Relaxed structures from a DFT study of these cases:
- pseudomorphic Pt on bare TiC(100)
- Pt (Fm-3m)

They can include metastable forms and reference structures, such as a clean host or a free molecule. Learned potentials proposed many of the starting structures, and made any amorphous part.

Whole layers (C4PtTi4), relaxed in r2SCAN+rVV10 with the first 4 atoms held:
9
Lattice="2.5421 -1.6947 0 1.6947 2.5421 0 0 0 28.5" pbc="T T F"
Ti 0 0 2
C 2.118 0.424 2
C 0 0 4.16
Ti 2.118 0.424 4.16
Ti 0 0 6.302
C 2.118 0.424 6.312
C 0 0 8.399
Ti 2.118 0.424 8.438
Pt 0 0 10.362

Whole layers (C4PtTi4), relaxed in r2SCAN+rVV10 with the first 4 atoms held:
9
Lattice="2.5421 -1.6947 0 1.6947 2.5421 0 0 0 28.5" pbc="T T F"
Ti 0 0 2
C 2.118 0.424 2
C 0 0 4.16
Ti 2.118 0.424 4.16
Ti 0 0 6.32
C 2.118 0.424 6.301
C 0 0 8.46
Ti 2.118 0.424 8.517
Pt 2.118 0.424 10.912

Whole layers (C4PtTi4), relaxed in r2SCAN+rVV10 with the first 4 atoms held:
9
Lattice="2.5421 -1.6947 0 1.6947 2.5421 0 0 0 28.5" pbc="T T F"
Ti 0 0 2
C 2.118 0.424 2
C 0 0 4.16
Ti 2.118 0.424 4.16
Ti 0 0.001 6.298
C 2.119 0.424 6.301
Ti 2.119 0.425 8.387
C 0.001 0.001 8.566
Pt 1.272 -0.846 10.408

Whole layers (C4PtTi4), relaxed in PBEsol with the first 4 atoms held:
9
Lattice="2.5421 -1.6947 0 1.6947 2.5421 0 0 0 28.5" pbc="T T F"
Ti 0 0 2
C 2.118 0.424 2
C 0 0 4.16
Ti 2.118 0.424 4.16
Ti 0 0 6.281
C 2.118 0.424 6.291
C 0 0 8.362
Ti 2.118 0.424 8.401
Pt 0 0 10.314

Whole layers (C4PtTi4), relaxed in rev-vdW-DF2 with the first 4 atoms held:
9
Lattice="2.5421 -1.6947 0 1.6947 2.5421 0 0 0 28.5" pbc="T T F"
Ti 0 0 2
C 2.118 0.424 2
C 0 0 4.16
Ti 2.118 0.424 4.16
Ti 0 0 6.301
C 2.118 0.424 6.311
C 0 0 8.4
Ti 2.118 0.424 8.441
Pt 0 0 10.376

Whole layers (C4PtTi4), relaxed in RPBE with the first 4 atoms held:
9
Lattice="2.5421 -1.6947 0 1.6947 2.5421 0 0 0 28.5" pbc="T T F"
Ti 0 0 2
C 2.118 0.424 2
C 0 0 4.16
Ti 2.118 0.424 4.16
Ti 0 0 6.332
C 2.118 0.424 6.344
C 0 0 8.47
Ti 2.118 0.424 8.494
Pt 0 0 10.464

Whole layers (C4Pt2Ti4), relaxed in r2SCAN+rVV10 with the first 4 atoms held:
10
Lattice="2.5421 -1.6947 0 1.6947 2.5421 0 0 0 28.5" pbc="T T F"
Ti 0 0 2
C 2.118 0.424 2
C 0 0 4.16
Ti 2.118 0.424 4.16
Ti 0 0 6.302
C 2.118 0.424 6.311
C 0 0 8.421
Ti 2.118 0.424 8.438
Pt 0 0 10.399
Pt 2.118 0.424 12.079

Whole layers (C4Pt2Ti4), relaxed in r2SCAN+rVV10 with the first 4 atoms held:
10
Lattice="2.5421 -1.6947 0 1.6947 2.5421 0 0 0 28.5" pbc="T T F"
Ti 0 0 2
C 2.118 0.424 2
C 0 0 4.16
Ti 2.118 0.424 4.16
Ti 0 0 6.273
C 2.119 0.424 6.311
Ti 2.119 0.424 8.378
C 0 0.001 8.721
Pt 1.272 -0.847 10.404
Pt 0.848 1.272 12.062

Whole layers (C4Pt2Ti4, net moment 1.1 μB), relaxed in r2SCAN+rVV10 with the first 4 atoms held:
10
Lattice="2.5421 -1.6947 0 1.6947 2.5421 0 0 0 28.5" pbc="T T F"
Ti 0 0 2
C 2.118 0.424 2
C 0 0 4.16
Ti 2.118 0.424 4.16
Ti 0 0 6.301
C 2.118 0.424 6.316
Ti 2.118 0.424 8.443
C 0 0 8.484
Pt 2.118 0.424 11.083
Pt 0 0 12.537

Whole layers (C4Pt2Ti4), relaxed in PBEsol with the first 4 atoms held:
10
Lattice="2.5421 -1.6947 0 1.6947 2.5421 0 0 0 28.5" pbc="T T F"
Ti 0 0 2
C 2.118 0.424 2
C 0 0 4.16
Ti 2.118 0.424 4.16
Ti 0 0 6.279
C 2.118 0.424 6.29
C 0 0 8.384
Ti 2.118 0.424 8.399
Pt 0 0 10.35
Pt 2.118 0.424 12.011

Whole layers (C4Pt2Ti4), relaxed in rev-vdW-DF2 with the first 4 atoms held:
10
Lattice="2.5421 -1.6947 0 1.6947 2.5421 0 0 0 28.5" pbc="T T F"
Ti 0 0 2
C 2.118 0.424 2
C 0 0 4.16
Ti 2.118 0.424 4.16
Ti 0 0 6.3
C 2.118 0.424 6.309
C 0 0 8.42
Ti 2.118 0.424 8.438
Pt 0 0 10.408
Pt 2.118 0.424 12.125

Whole layers (C4Pt2Ti4), relaxed in RPBE with the first 4 atoms held:
10
Lattice="2.5421 -1.6947 0 1.6947 2.5421 0 0 0 28.5" pbc="T T F"
Ti 0 0 2
C 2.118 0.424 2
C 0 0 4.16
Ti 2.118 0.424 4.16
Ti 0 0 6.332
C 2.118 0.424 6.341
C 0 0 8.489
Ti 2.118 0.424 8.493
Pt 0 0 10.496
Pt 2.118 0.424 12.261

Whole layers (C4Pt3Ti4), relaxed in r2SCAN+rVV10 with the first 4 atoms held:
11
Lattice="2.5421 -1.6947 0 1.6947 2.5421 0 0 0 28.5" pbc="T T F"
Ti 0 0 2
C 2.118 0.424 2
C 0 0 4.16
Ti 2.118 0.424 4.16
Ti 0 0 6.301
C 2.118 0.424 6.313
C 0 0 8.428
Ti 2.118 0.424 8.425
Pt 0 0 10.415
Pt 2.118 0.424 12.135
Pt 0 0 13.688

Whole layers (C4Pt3Ti4, net moment 0.4 μB), relaxed in r2SCAN+rVV10 with the first 4 atoms held:
11
Lattice="2.5421 -1.6947 0 1.6947 2.5421 0 0 0 28.5" pbc="T T F"
Ti 0 0 2
C 2.118 0.424 2
C 0 0 4.16
Ti 2.118 0.424 4.16
Ti 0 0 6.282
C 2.119 0.424 6.309
Ti 2.119 0.424 8.376
C 0 0 8.654
Pt 2.966 1.694 10.469
Pt 0.847 1.27 12.19
Pt 2.965 1.694 13.745

Whole layers (C4Pt3Ti4), relaxed in PBEsol with the first 4 atoms held:
11
Lattice="2.5421 -1.6947 0 1.6947 2.5421 0 0 0 28.5" pbc="T T F"
Ti 0 0 2
C 2.118 0.424 2
C 0 0 4.16
Ti 2.118 0.424 4.16
Ti 0 0 6.279
C 2.118 0.424 6.293
C 0 0 8.392
Ti 2.118 0.424 8.387
Pt 0 0 10.367
Pt 2.118 0.424 12.071
Pt 0 0 13.611

Whole layers (C4Pt3Ti4), relaxed in rev-vdW-DF2 with the first 4 atoms held:
11
Lattice="2.5421 -1.6947 0 1.6947 2.5421 0 0 0 28.5" pbc="T T F"
Ti 0 0 2
C 2.118 0.424 2
C 0 0 4.16
Ti 2.118 0.424 4.16
Ti 0 0 6.299
C 2.118 0.424 6.311
C 0 0 8.427
Ti 2.118 0.424 8.426
Pt 0 0 10.423
Pt 2.118 0.424 12.189
Pt 0 0 13.795

Whole layers (C4Pt3Ti4), relaxed in RPBE with the first 4 atoms held:
11
Lattice="2.5421 -1.6947 0 1.6947 2.5421 0 0 0 28.5" pbc="T T F"
Ti 0 0 2
C 2.118 0.424 2
C 0 0 4.16
Ti 2.118 0.424 4.16
Ti 0 0 6.33
C 2.118 0.424 6.344
C 0 0 8.496
Ti 2.118 0.424 8.481
Pt 0 0 10.51
Pt 2.118 0.424 12.338
Pt 0 0 14.001
